Relaxed crystal structures

BaMg4Si2H2 (P42/mnm), relaxed in r2SCAN:
{"group": "P4_2/mnm", "cell": {"a": 8.734, "c": 4.473}, "sites": [["Ba", "2a", 0, 0, 0], ["Si", "4f", 0.2851, 0.2851, 0], ["Mg", "8i", 0.1655, 0.5846, 0], ["H", "4d", 0, 0.5, 0.25]]}

BaAu4Cd2 (I4/mmm), relaxed in r2SCAN:
{"group": "I4/mmm", "cell": {"a": 7.35, "c": 5.708}, "sites": [["Ba", "2a", 0, 0, 0], ["Au", "8h", 0.3075, 0.3075, 0], ["Cd", "4d", 0, 0.5, 0.25]]}

BaPd2Cd4 (P42/mnm), relaxed in r2SCAN:
{"group": "P4_2/mnm", "cell": {"a": 8.416, "c": 4.479}, "sites": [["Ba", "2a", 0, 0, 0], ["Pd", "4f", 0.2745, 0.2745, 0], ["Cd", "8i", 0.1565, 0.5888, 0]]}

BaAu4Cd2 (I4/mcm), relaxed in r2SCAN:
{"group": "I4/mcm", "cell": {"a": 8.668, "c": 8.631}, "sites": [["Ba", "4a", 0, 0, 0.25], ["Au", "16l", 0.1472, 0.6472, 0.1632], ["Cd", "8h", 0.3506, 0.8506, 0]]}

BaAu4Cd2 (Pnnm), relaxed in r2SCAN:
{"group": "Pnnm", "cell": {"a": 8.421, "b": 8.555, "c": 4.422}, "sites": [["Ba", "2a", 0, 0, 0], ["Au", "4g", 0.2937, 0.2752, 0], ["Au", "4g", 0.162, 0.5777, 0], ["Cd", "4g", 0.5994, 0.1457, 0]]}
